Relaxed point defects in HfO2 (P21/c)

Each is one defect in a periodic cell, named by the atoms that it adds and removes. Nearby atoms may have rearranged, and its site needn't be the most stable one. Unless it was free, the lattice is the bulk crystal's, which may come from another functional.

One interstitial H atom (HHf16O32, net moment 1 μB), relaxed in r2SCAN with the lattice free:
49
Lattice="4.2538 5.1884 5.2039 4.2582 -5.2003 5.2121 -6.7824 0.0194 -20.8434" pbc="T T T"
Hf -5.912 0.217 -19.314
O -5.212 0.768 -17.357
O -2.793 1.27 -15.752
O -2.766 -3.92 -15.74
Hf -1.651 0.24 -14.123
H -1.106 -2.653 -13.439
O -3.221 1.366 -13.148
O -2.781 -1.284 -12.919
O -0.913 0.858 -12.218
Hf -2.063 -2.789 -11.549
Hf -2.076 2.39 -11.524
O -0.331 -1.727 -11.258
O -0.323 3.423 -11.264
O -1.347 -3.422 -9.615
O -1.353 1.755 -9.61
Hf 0.383 -2.367 -9.347
Hf 0.377 2.825 -9.344
Hf -2.517 0.226 -8.911
O -0.783 -0.84 -8.649
O 1.008 1.339 -7.942
O 1.525 -1.332 -7.722
O -1.786 0.864 -7.003
Hf -0.049 -0.2 -6.742
O 0.608 -3.922 -5.331
O 0.595 1.27 -5.338
O 1.108 -1.247 -5.12
O 1.092 3.948 -5.119
Hf 1.747 0.243 -3.718
O 3.461 -0.843 -3.454
O 0.164 1.35 -2.727
O 0.67 -1.329 -2.508
O 2.474 0.876 -1.813
Hf 4.195 -0.205 -1.531
Hf 1.306 -2.812 -1.093
Hf 1.307 2.391 -1.105
O 3.033 -1.733 -0.834
O 3.042 3.459 -0.831
O 2.043 -3.446 0.813
O 2.099 1.699 0.785
Hf 3.784 -2.379 1.065
Hf 3.817 2.831 1.063
O 2.613 -0.857 1.777
O 4.416 1.342 2.485
O 4.924 -1.342 2.701
Hf 3.346 -0.231 3.688
O 4.499 -1.268 5.322
O 4.49 3.934 5.312
O 6.881 -0.847 6.969
Hf 7.613 -0.215 8.886
